Relaxed structures from a DFT study of these cases:
- an O vacancy with added 2 H near the interface of amorphous Al2O3 on β-Ga2O3(-201)
- an O vacancy near the interface of amorphous Al2O3 on β-Ga2O3(-201)

They can include metastable forms and reference structures, such as a clean host or a free molecule. Learned potentials proposed many of the starting structures, and made any amorphous part.

A periodic cell (Al48Ga60H2O161, charge +2), relaxed in r2SCAN:
271
Lattice="10.5862 0 0 0.3246 10.5813 0 0 0 25.3893" pbc="T T T"
Al 0.46 9.94 0.027
Ga 5.972 8.682 0.123
Ga 3.678 6.663 0.205
Ga 9.88 2.263 0.343
Ga 7.831 0.143 0.421
Ga 1.688 4.243 0.428
O 3.372 4.864 0.834
O 5.443 6.949 0.801
O 0.982 2.687 1.102
O 0.392 5.521 1.085
O 7.595 9.085 1.061
O 4.763 9.95 1.115
O 9.591 0.473 1.19
O 3.88 1.914 1.24
O 6.21 4.018 1.16
O 8.384 6.135 1.173
O 6.652 1.426 1.282
O 2.614 7.687 1.296
O 10.482 8.495 1.328
O 1.848 10.433 1.324
O 8.828 3.379 1.438
Ga 6.458 5.886 2.013
Ga 4.339 3.763 2.075
Ga 2.078 1.606 2.225
Ga 1.037 7.181 2.233
Ga 8.689 8.028 2.19
Ga 3.215 9.277 2.155
Ga 5.075 0.789 2.403
Ga 7.272 2.896 2.471
Ga 9.386 4.944 2.473
Ga 10.841 10.114 2.631
O 4.945 5.305 3.139
O 2.774 3.204 3.185
O 7.124 7.357 3.176
O 3.322 0.39 3.304
O 5.506 2.527 3.335
O 9.893 6.713 3.271
O 7.669 4.633 3.369
O 4.277 8.204 3.443
O 1.491 8.834 3.414
O 0.631 1.077 3.506
O 2.062 6.043 3.451
O 9.259 9.452 3.482
O 6.439 10.273 3.55
O 8.307 1.785 3.641
O 10.511 3.946 3.607
Ga 3.784 6.5 3.933
Ga 5.986 8.539 4.002
Ga 10.007 2.27 4.138
Ga 1.661 4.359 4.058
Ga 7.789 0.11 4.154
Ga 3.198 0.531 5.141
Ga 9.762 6.873 5.125
Ga 5.367 2.664 5.17
Ga 7.558 4.766 5.2
Ga 1.396 8.953 5.238
O 4.882 0.993 5.768
O 7.043 3.099 5.808
O 9.246 5.219 5.779
O 0.837 7.298 5.783
O 3.062 9.461 5.798
O 1.485 4.496 5.94
O 3.666 6.624 5.867
O 5.867 8.731 5.913
O 7.67 0.282 6.025
O 2.063 1.717 5.973
O 9.856 2.392 6.01
O 4.225 3.849 5.954
O 6.416 5.969 5.951
O 8.617 8.056 5.951
O 10.8 10.164 5.986
Ga 2.662 3.271 6.948
Ga 4.843 5.409 6.912
Ga 1.906 6.237 6.947
Ga 7.061 7.489 6.933
Ga 4.108 8.363 6.941
Ga 0.511 1.135 6.956
Ga 8.103 2.028 6.997
Ga 10.284 4.14 6.99
Ga 9.255 9.572 6.956
Ga 6.251 10.483 6.951
O 9.317 0.761 8.001
O 0.901 2.899 7.998
O 3.11 5.033 7.981
O 0.366 5.643 8.034
O 5.292 7.152 7.977
O 2.551 7.772 7.985
O 7.483 9.235 7.986
O 4.744 9.917 8.031
O 6.536 1.459 8.145
O 8.71 3.548 8.07
O 1.513 0.068 8.245
O 3.675 2.216 8.22
O 5.88 4.383 8.222
O 8.096 6.463 8.244
O 10.265 8.54 8.268
Ga 3.207 0.518 8.748
Ga 5.328 2.739 8.748
Ga 7.577 4.805 8.793
Ga 9.811 6.838 8.81
Ga 1.401 8.942 8.789
H 5.807 0.464 9.734
H 7.598 2.235 9.749
Ga 9.376 0.764 9.822
Ga 0.798 3.069 9.845
Ga 2.977 5.172 9.835
Ga 5.16 7.262 9.83
Ga 7.505 9.194 9.812
O 0.372 1.367 10.43
O 2.505 3.484 10.393
O 4.673 5.591 10.422
O 6.864 7.636 10.443
O 9.076 9.782 10.486
O 3.205 0.645 10.631
O 8.074 2.003 10.566
O 4.023 8.451 10.638
O 6.317 10.546 10.553
O 5.367 2.717 10.656
O 10.225 4.243 10.653
O 7.477 4.833 10.683
O 1.835 6.352 10.663
O 9.676 6.983 10.688
O 1.279 9.099 10.66
Ga 3.526 2.426 11.64
Ga 1.342 0.276 11.691
Ga 5.698 4.562 11.691
Ga 0.301 5.769 11.701
Ga 2.474 7.857 11.681
Ga 10.135 8.703 11.734
Ga 4.575 9.965 11.698
Ga 8.719 3.767 11.756
Ga 7.906 6.66 11.763
Ga 6.477 1.582 11.891
O 2.007 1.808 12.635
O 4.154 3.946 12.642
O 10.664 10.309 12.637
O 4.781 1.138 12.728
O 6.341 6.07 12.702
O 8.524 8.226 12.674
O 2.872 9.612 12.693
O 9.662 2.494 12.769
O 6.974 3.268 12.755
O 1.311 4.642 12.844
O 9.128 5.433 12.793
O 0.715 7.525 12.814
O 5.779 8.975 12.769
O 3.515 6.844 12.937
Ga 9 0.821 13.305
Ga 0.777 2.956 13.381
Ga 7.461 9.556 13.382
Ga 2.984 5.145 13.462
Ga 5.215 7.331 13.455
Al 2.785 9.725 14.481
Al 4.668 1.194 14.576
Al 6.912 3.39 14.601
Al 9.152 5.523 14.638
Al 0.58 7.643 14.651
O 6.325 1.736 14.917
O 4.454 10.128 14.903
O 8.58 3.891 15.037
O 1.294 0.262 15.132
O 0.207 5.972 15.116
O 9.055 0.973 15.15
O 0.722 2.916 15.198
O 5.68 4.538 15.208
O 2.177 8.231 15.19
O 7.264 9.539 15.226
O 2.892 5.051 15.262
O 8.014 6.698 15.313
O 5.348 7.401 15.291
O 3.529 2.312 15.355
O 9.986 8.762 15.399
Al 6.434 6.098 15.932
Al 1.842 1.729 16.015
Al 7.305 0.693 16.129
Al 4.064 3.904 16.113
Al 9.642 2.756 16.207
Al 5.56 9.075 16.161
Al 10.502 10.371 16.152
Al 8.462 8.309 16.438
Al 1.369 5.163 16.462
O 5.605 0.18 17.002
O 7.936 2.319 16.979
Al 2.339 8.321 17.019
O 0.087 1.39 17.102
O 10.485 4.179 17.179
O 8.703 10.227 17.245
O 1.491 6.787 17.344
O 6.744 8.112 17.326
O 3.952 9.072 17.25
O 2.654 4.173 17.425
O 6.933 5.264 17.392
O 1.031 9.485 17.44
O 2.585 1.052 17.546
O 5.096 3.516 17.659
O 9.304 7.193 17.7
Al 4.079 0.162 17.919
Al 6.973 3.406 18.09
Al 1.051 0.448 18.294
Al 8.219 5.933 18.373
Al 3.812 4.109 18.731
Al 0.316 7.407 18.702
Al 7.791 0.501 18.858
Al 10.221 4.089 18.919
O 8.466 4.236 18.97
O 6.636 1.895 19.143
Al 6.619 8.253 19.119
O 10.693 5.735 19.555
O 2.107 7.909 19.593
O 4.379 0.435 19.661
O 4.171 5.558 19.657
O 7.48 6.792 19.723
O 4.918 8.331 19.71
O 7.54 9.608 19.723
O 0.472 2.853 19.845
O 9.151 0.673 19.899
O 10.299 8.575 19.926
O 1.168 0.165 19.957
O 3.49 2.923 19.995
Al 3.601 7.169 20.12
Al 5.226 2.055 20.274
Al 1.944 3.052 20.818
Al 1.234 9.098 20.848
Al 4.414 9.706 20.796
Al 10.532 1.263 20.916
Al 9.061 9.582 20.888
O 5.819 3.71 20.953
Al 5.03 5.289 21.335
Al 0.325 5.806 21.308
Al 7.985 6.483 21.402
O 1.664 4.644 21.664
O 9.242 5.226 21.841
O 4.082 6.85 21.803
O 2.912 9.413 21.764
O 8.647 8.018 21.932
O 10.603 10.226 21.931
O 5.406 1.464 21.972
O 1.569 1.811 21.956
O 0.913 7.312 21.994
O 6.405 6.23 22.079
O 5.538 9.306 22.091
O 9.496 2.2 22.244
O 8.144 10.533 22.329
Al 6.158 0.056 22.752
Al 5.609 3.125 22.754
O 4.289 4.393 22.755
Al 5.48 7.63 22.829
Al 8.893 3.727 22.901
Al 9.259 0.639 23.22
Al 2.65 4.75 23.164
O 7.191 3.697 23.487
Al 3.099 9.4 23.556
Al 1.736 1.712 23.679
Al 0.978 7.363 23.729
Al 8.623 8.286 23.68
O 6.916 7.955 24.001
O 3.051 0.521 24.104
O 2.061 3.399 24.153
O 2.186 6.117 24.221
O 9.866 7.037 24.245
O 4.261 8.144 24.196
O 1.523 8.943 24.27
O 0.235 1.024 24.37
O 5.268 2.414 24.407
O 9.747 4.135 24.427
O 9.406 9.724 24.419
O 6.196 10.493 24.512
O 8.254 1.674 24.691
Al 4.483 0.972 25.138
Al 6.816 2.882 25.134
Al 9.577 5.657 25.299

A periodic cell (Al48Ga60H2O161, charge +2), relaxed in r2SCAN:
271
Lattice="10.5862 0 0 0.3246 10.5813 0 0 0 25.3893" pbc="T T T"
Al 0.471 9.93 0.035
Ga 5.979 8.679 0.132
Ga 3.686 6.659 0.215
Ga 7.84 0.14 0.431
Ga 9.888 2.257 0.352
Ga 1.696 4.239 0.435
O 3.382 4.859 0.831
O 5.452 6.946 0.803
O 0.991 2.68 1.101
O 0.401 5.516 1.086
O 7.605 9.079 1.059
O 4.769 9.95 1.115
O 9.599 0.471 1.194
O 3.886 1.911 1.241
O 6.215 4.015 1.158
O 8.393 6.136 1.172
O 6.659 1.427 1.276
O 2.621 7.688 1.296
O 10.493 8.493 1.326
O 1.857 10.43 1.325
O 8.832 3.381 1.433
Ga 6.468 5.884 2.02
Ga 4.348 3.761 2.079
Ga 2.087 1.604 2.231
Ga 1.045 7.183 2.238
Ga 8.698 8.025 2.194
Ga 3.222 9.277 2.163
Ga 5.08 0.79 2.41
Ga 7.279 2.898 2.474
Ga 9.394 4.947 2.476
Ga 10.85 10.114 2.636
O 4.951 5.305 3.139
O 2.779 3.208 3.181
O 7.132 7.359 3.178
O 3.331 0.392 3.308
O 5.512 2.527 3.332
O 9.9 6.717 3.272
O 7.673 4.641 3.358
O 2.071 6.042 3.447
O 4.289 8.203 3.439
O 1.501 8.834 3.414
O 0.638 1.078 3.504
O 9.268 9.449 3.481
O 6.451 10.271 3.541
O 8.319 1.78 3.629
O 10.519 3.945 3.6
Ga 3.791 6.501 3.935
Ga 5.995 8.541 4.012
Ga 10.014 2.27 4.138
Ga 1.667 4.361 4.06
Ga 7.799 0.108 4.156
Ga 9.762 6.893 5.129
Ga 3.213 0.538 5.151
Ga 5.379 2.669 5.171
Ga 7.56 4.792 5.19
Ga 1.4 8.963 5.24
O 4.899 0.997 5.77
O 7.06 3.118 5.776
O 9.252 5.232 5.767
O 0.842 7.306 5.777
O 3.069 9.465 5.789
O 4.23 3.852 5.95
O 1.487 4.503 5.938
O 6.419 5.989 5.944
O 3.668 6.628 5.862
O 5.875 8.741 5.913
O 7.689 0.288 6.017
O 2.068 1.727 5.963
O 9.866 2.402 6.004
O 8.622 8.071 5.966
O 10.809 10.172 5.987
Ga 2.667 3.274 6.946
Ga 4.849 5.417 6.904
Ga 1.907 6.245 6.944
Ga 7.06 7.513 6.946
Ga 4.116 8.374 6.934
Ga 0.524 1.139 6.96
Ga 8.119 2.047 6.969
Ga 10.288 4.157 6.985
Ga 9.255 9.592 6.97
Ga 6.27 10.505 6.984
O 9.339 0.774 7.998
O 0.903 2.908 7.992
O 3.107 5.036 7.974
O 0.361 5.662 8.032
O 5.293 7.154 7.967
O 2.558 7.776 7.981
O 7.478 9.267 8.009
O 4.745 9.911 8.022
O 6.586 1.505 8.082
O 8.719 3.566 8.059
O 3.677 2.212 8.213
O 5.877 4.386 8.208
O 8.089 6.473 8.239
O 1.535 0.08 8.25
O 10.274 8.56 8.269
Ga 5.344 2.715 8.702
Ga 3.239 0.514 8.771
Ga 7.571 4.813 8.774
Ga 9.797 6.866 8.799
Ga 1.413 8.954 8.777
H 7.649 2.236 9.655
Ga 9.383 0.745 9.819
Ga 0.781 3.07 9.832
Ga 2.968 5.186 9.822
Ga 5.171 7.283 9.814
Ga 7.372 9.36 9.853
O 0.362 1.375 10.444
O 2.477 3.504 10.394
O 4.657 5.623 10.413
O 6.858 7.697 10.435
O 8.055 2.017 10.517
O 9.039 9.797 10.499
O 3.17 0.659 10.648
O 5.306 2.809 10.604
O 4.026 8.46 10.631
O 5.939 0.001 10.699
O 10.211 4.237 10.655
O 7.465 4.851 10.671
O 1.834 6.357 10.672
O 9.672 6.985 10.681
O 1.274 9.1 10.65
Ga 6.365 1.591 11.624
Ga 3.483 2.448 11.633
Ga 4.657 9.969 11.643
Ga 1.37 0.27 11.672
Ga 8.7 3.756 11.736
Ga 5.668 4.583 11.655
Ga 0.289 5.773 11.689
Ga 7.89 6.675 11.719
Ga 2.482 7.873 11.676
Ga 10.125 8.704 11.708
O 4.135 3.965 12.64
O 10.69 10.29 12.642
O 4.756 1.204 12.725
O 1.996 1.809 12.66
O 6.951 3.222 12.714
O 6.339 6.057 12.705
O 8.536 8.197 12.689
O 2.887 9.611 12.683
O 9.629 2.477 12.774
O 9.11 5.43 12.779
O 0.708 7.528 12.812
O 5.762 8.966 12.849
O 1.282 4.645 12.853
O 3.502 6.849 12.948
Ga 9.022 0.775 13.312
Ga 0.745 2.954 13.365
Ga 7.475 9.519 13.387
Ga 2.957 5.153 13.454
Ga 5.206 7.314 13.466
H 6.784 1.245 14.018
Al 4.539 1.199 14.507
Al 6.925 3.491 14.52
Al 2.764 9.715 14.457
Al 9.153 5.549 14.61
Al 0.573 7.654 14.638
O 6.348 1.692 14.803
O 4.422 10.144 14.914
O 8.576 3.915 15.011
O 1.288 0.261 15.14
O 0.198 5.988 15.119
O 9.05 0.968 15.178
O 0.7 2.908 15.188
O 5.677 4.53 15.216
O 2.167 8.235 15.195
O 2.877 5.059 15.261
O 8.009 6.702 15.325
O 5.337 7.395 15.312
O 7.269 9.544 15.26
O 3.523 2.333 15.368
O 9.983 8.767 15.418
Al 1.814 1.735 16.027
Al 6.433 6.115 15.959
Al 4.041 3.926 16.126
Al 7.335 0.641 16.216
Al 9.629 2.755 16.186
Al 5.558 9.077 16.162
Al 10.529 10.37 16.156
Al 1.357 5.179 16.462
Al 8.468 8.29 16.454
O 7.875 2.335 16.913
O 5.604 0.217 16.98
Al 2.342 8.329 17.021
O 0.084 1.399 17.112
O 10.479 4.177 17.171
O 1.491 6.794 17.349
O 6.742 8.114 17.341
O 3.96 9.084 17.254
O 8.71 10.223 17.31
O 2.648 4.186 17.433
O 6.927 5.263 17.406
O 1.042 9.498 17.447
O 2.582 1.067 17.55
O 5.086 3.513 17.658
O 9.306 7.181 17.712
Al 4.079 0.177 17.914
Al 6.963 3.401 18.082
Al 1.051 0.459 18.311
Al 8.229 5.914 18.386
Al 3.808 4.105 18.741
Al 0.323 7.395 18.716
Al 7.791 0.475 18.924
Al 10.229 4.072 18.916
O 8.471 4.207 18.955
O 6.647 1.882 19.139
Al 6.621 8.233 19.139
O 10.691 5.719 19.558
O 2.108 7.897 19.599
O 4.39 0.427 19.655
O 4.174 5.551 19.663
O 7.489 6.773 19.735
O 4.919 8.318 19.715
O 0.484 2.838 19.842
O 7.538 9.585 19.761
O 9.161 0.661 19.93
O 10.303 8.564 19.935
O 1.176 0.154 19.968
O 3.494 2.911 19.996
Al 3.602 7.16 20.133
Al 5.232 2.049 20.277
Al 1.949 3.043 20.826
Al 4.423 9.699 20.798
Al 10.546 1.248 20.94
O 5.826 3.701 20.948
Al 1.241 9.085 20.86
Al 9.075 9.559 20.921
Al 5.037 5.28 21.341
Al 0.329 5.793 21.314
Al 7.992 6.47 21.419
O 1.67 4.635 21.666
O 9.246 5.211 21.843
O 4.087 6.837 21.812
O 2.923 9.402 21.766
O 8.657 8.002 21.949
O 10.616 10.208 21.947
O 5.419 1.452 21.968
O 1.575 1.802 21.964
O 0.919 7.3 21.996
O 6.408 6.22 22.087
O 5.548 9.296 22.091
O 9.508 2.188 22.252
O 8.155 10.522 22.339
Al 6.167 0.045 22.759
Al 5.617 3.113 22.759
O 4.293 4.375 22.751
Al 5.485 7.623 22.84
Al 8.9 3.714 22.91
Al 9.266 0.631 23.239
Al 2.658 4.742 23.169
O 7.197 3.686 23.487
Al 3.106 9.393 23.562
Al 1.744 1.705 23.69
Al 0.986 7.354 23.734
Al 8.63 8.274 23.7
O 6.921 7.947 24.007
O 3.059 0.514 24.105
O 2.068 3.393 24.156
O 2.195 6.111 24.221
O 9.875 7.027 24.249
O 4.268 8.138 24.198
O 1.53 8.936 24.27
O 0.244 1.016 24.375
O 5.275 2.402 24.406
O 9.758 4.129 24.426
O 9.416 9.715 24.427
O 6.201 10.483 24.513
O 8.265 1.665 24.69
Al 4.489 0.961 25.146
Al 6.82 2.871 25.143
Al 9.586 5.647 25.305

A periodic cell (Al48Ga60H2O161, charge +2), relaxed in r2SCAN:
271
Lattice="10.5862 0 0 0.3246 10.5813 0 0 0 25.3893" pbc="T T T"
Al 0.473 9.922 0.036
Ga 5.978 8.672 0.132
Ga 3.687 6.649 0.22
Ga 7.839 0.134 0.43
Ga 9.888 2.249 0.355
Ga 1.697 4.229 0.442
O 3.383 4.85 0.83
O 5.453 6.937 0.798
O 0.99 2.669 1.097
O 0.406 5.508 1.085
O 7.609 9.069 1.051
O 4.771 9.944 1.108
O 9.598 0.463 1.191
O 3.887 1.904 1.238
O 6.212 4.01 1.161
O 8.394 6.127 1.169
O 6.658 1.423 1.268
O 2.619 7.682 1.29
O 10.493 8.485 1.32
O 1.856 10.421 1.319
O 8.822 3.376 1.421
Ga 6.464 5.875 2.022
Ga 4.348 3.752 2.082
Ga 2.085 1.593 2.228
Ga 1.044 7.176 2.239
Ga 8.697 8.015 2.192
Ga 3.22 9.269 2.16
Ga 5.077 0.782 2.411
Ga 7.276 2.889 2.478
Ga 9.387 4.939 2.479
Ga 10.847 10.104 2.634
O 4.947 5.299 3.138
O 2.774 3.198 3.175
O 7.129 7.35 3.172
O 3.324 0.379 3.296
O 5.51 2.517 3.331
O 9.898 6.708 3.267
O 7.67 4.63 3.361
O 2.07 6.033 3.441
O 4.287 8.192 3.432
O 1.496 8.826 3.412
O 0.636 1.067 3.5
O 9.267 9.436 3.474
O 6.452 10.257 3.528
O 8.32 1.765 3.617
O 10.517 3.93 3.589
Ga 3.788 6.493 3.939
Ga 5.992 8.531 4.01
Ga 10.011 2.257 4.139
Ga 1.663 4.353 4.055
Ga 7.798 0.095 4.154
Ga 3.19 0.528 5.139
Ga 9.754 6.885 5.124
Ga 5.374 2.651 5.175
Ga 7.556 4.771 5.198
Ga 1.383 8.959 5.24
O 4.88 0.975 5.743
O 7.057 3.096 5.778
O 9.249 5.223 5.756
O 0.836 7.296 5.769
O 3.056 9.454 5.78
O 4.226 3.847 5.937
O 1.485 4.499 5.93
O 6.413 5.973 5.941
O 3.664 6.621 5.863
O 5.863 8.722 5.908
O 7.68 0.261 6.006
O 2.056 1.718 5.96
O 9.858 2.392 5.998
O 8.612 8.054 5.965
O 10.791 10.165 5.988
Ga 2.664 3.268 6.935
Ga 4.848 5.399 6.908
Ga 1.901 6.241 6.941
Ga 7.056 7.491 6.946
Ga 4.101 8.36 6.929
Ga 0.495 1.14 6.961
Ga 8.101 2.027 7.002
Ga 10.283 4.146 6.973
Ga 9.235 9.589 6.975
Ga 6.253 10.483 6.962
O 9.306 0.776 8.008
O 6.542 1.444 8.032
O 0.905 2.905 7.978
O 8.734 3.561 8.042
O 3.106 5.037 7.97
O 0.358 5.652 8.025
O 5.285 7.139 7.969
O 2.54 7.777 7.981
O 7.461 9.233 8.002
O 4.724 9.896 8.011
O 1.513 0.082 8.23
O 3.686 2.224 8.195
O 5.883 4.366 8.209
O 8.068 6.449 8.257
O 10.254 8.543 8.256
Ga 3.218 0.53 8.699
Ga 5.377 2.685 8.692
Ga 7.579 4.767 8.791
Ga 9.784 6.848 8.78
Ga 1.383 8.963 8.758
Ga 9.209 0.894 9.844
Ga 0.761 3.061 9.815
Ga 2.96 5.182 9.816
Ga 5.181 7.255 9.811
Ga 7.388 9.334 9.841
O 0.296 1.381 10.42
O 2.452 3.508 10.387
O 4.647 5.613 10.433
O 6.833 7.708 10.49
O 9.034 9.825 10.478
O 3.132 0.674 10.588
O 5.249 2.811 10.586
O 10.195 4.227 10.646
O 4.041 8.433 10.65
O 1.275 9.1 10.635
O 8.035 2.053 10.695
O 7.455 4.871 10.68
O 1.829 6.347 10.683
O 9.67 6.99 10.666
O 6.257 10.535 10.707
Ga 6.398 1.615 11.5
Ga 4.606 10.013 11.519
Ga 1.331 0.29 11.612
Ga 3.479 2.461 11.599
Ga 8.671 3.645 11.67
Ga 5.675 4.561 11.663
Ga 0.262 5.753 11.68
Ga 7.912 6.633 11.701
Ga 2.463 7.87 11.669
Ga 10.117 8.718 11.664
O 2.002 1.803 12.641
O 2.898 9.63 12.649
O 10.708 10.284 12.645
O 4.774 1.195 12.677
O 6.904 3.269 12.733
O 4.125 3.957 12.653
O 6.343 6.057 12.714
O 8.525 8.187 12.671
O 9.115 5.428 12.77
O 0.704 7.545 12.798
O 9.646 2.506 12.851
O 1.273 4.648 12.854
O 3.487 6.852 12.965
O 5.695 9.018 12.994
Ga 9.064 0.798 13.312
Ga 0.768 2.956 13.376
Ga 2.939 5.146 13.448
Ga 7.61 9.565 13.414
Ga 5.192 7.213 13.504
H 5.199 9.513 13.758
H 6.779 1.281 14.01
Al 4.535 1.274 14.447
Al 2.728 9.755 14.413
Al 6.924 3.528 14.511
Al 9.159 5.557 14.59
Al 0.57 7.669 14.615
O 6.343 1.713 14.799
O 4.454 10.161 14.81
O 8.569 3.937 15.034
O 1.302 0.299 15.145
O 0.201 6.006 15.114
O 9.06 0.984 15.193
O 0.72 2.942 15.205
O 5.678 4.562 15.231
O 2.165 8.27 15.168
O 2.882 5.075 15.261
O 8.021 6.712 15.335
O 5.348 7.405 15.334
O 7.265 9.542 15.27
O 3.528 2.349 15.372
O 9.987 8.783 15.416
Al 6.456 6.122 15.989
Al 1.814 1.766 16.05
Al 4.046 3.948 16.131
Al 7.343 0.657 16.218
Al 9.628 2.775 16.186
Al 5.602 9.064 16.23
Al 10.523 10.389 16.172
Al 1.357 5.189 16.453
Al 8.495 8.284 16.466
O 7.88 2.337 16.925
O 5.605 0.213 16.979
Al 2.342 8.35 16.992
O 0.092 1.418 17.122
O 10.481 4.195 17.177
O 3.966 9.112 17.217
O 1.506 6.812 17.337
O 8.717 10.226 17.31
O 2.653 4.193 17.432
O 6.944 5.266 17.43
O 6.76 8.103 17.364
O 1.054 9.519 17.441
O 2.59 1.084 17.559
O 5.093 3.518 17.659
O 9.325 7.182 17.721
Al 4.083 0.196 17.921
Al 6.972 3.404 18.095
Al 1.055 0.475 18.322
Al 8.257 5.909 18.403
Al 3.813 4.105 18.743
Al 0.348 7.394 18.726
Al 7.805 0.479 18.931
Al 10.245 4.067 18.921
O 8.487 4.199 18.969
O 6.652 1.879 19.142
Al 6.638 8.226 19.165
O 10.706 5.717 19.561
O 2.114 7.892 19.602
O 4.398 0.427 19.659
O 4.183 5.55 19.662
O 7.51 6.77 19.747
O 4.923 8.321 19.703
O 0.504 2.832 19.839
O 7.553 9.586 19.764
O 9.182 0.663 19.924
O 10.315 8.565 19.937
O 1.193 0.15 19.973
O 3.503 2.909 19.997
Al 3.61 7.158 20.133
Al 5.24 2.05 20.284
Al 1.962 3.04 20.833
Al 4.43 9.698 20.801
Al 10.56 1.245 20.948
O 5.836 3.7 20.948
Al 1.251 9.082 20.867
Al 9.088 9.557 20.928
Al 5.045 5.278 21.344
Al 0.34 5.789 21.32
Al 8.004 6.466 21.433
O 1.681 4.631 21.67
O 9.258 5.206 21.846
O 4.1 6.838 21.808
O 2.933 9.398 21.769
O 10.626 10.206 21.947
O 5.425 1.45 21.97
O 1.585 1.798 21.968
O 0.928 7.299 21.998
O 8.668 8.002 21.956
O 6.417 6.216 22.089
O 5.566 9.29 22.08
O 9.518 2.186 22.25
O 8.164 10.528 22.331
O 4.3 4.372 22.75
Al 6.177 0.042 22.757
Al 5.625 3.11 22.765
Al 5.493 7.622 22.842
Al 8.908 3.708 22.914
Al 9.271 0.63 23.243
Al 2.666 4.736 23.177
O 7.206 3.683 23.49
Al 3.112 9.39 23.567
Al 1.749 1.7 23.697
Al 0.993 7.349 23.738
Al 8.637 8.265 23.709
O 6.927 7.941 24.007
O 3.066 0.51 24.105
O 2.074 3.388 24.159
O 2.206 6.11 24.218
O 9.882 7.017 24.249
O 4.277 8.139 24.195
O 1.534 8.932 24.268
O 0.247 1.009 24.373
O 5.282 2.398 24.407
O 9.768 4.122 24.425
O 9.42 9.709 24.422
O 6.208 10.478 24.509
O 8.269 1.657 24.684
Al 4.498 0.956 25.147
Al 6.827 2.867 25.15
Al 9.591 5.638 25.308
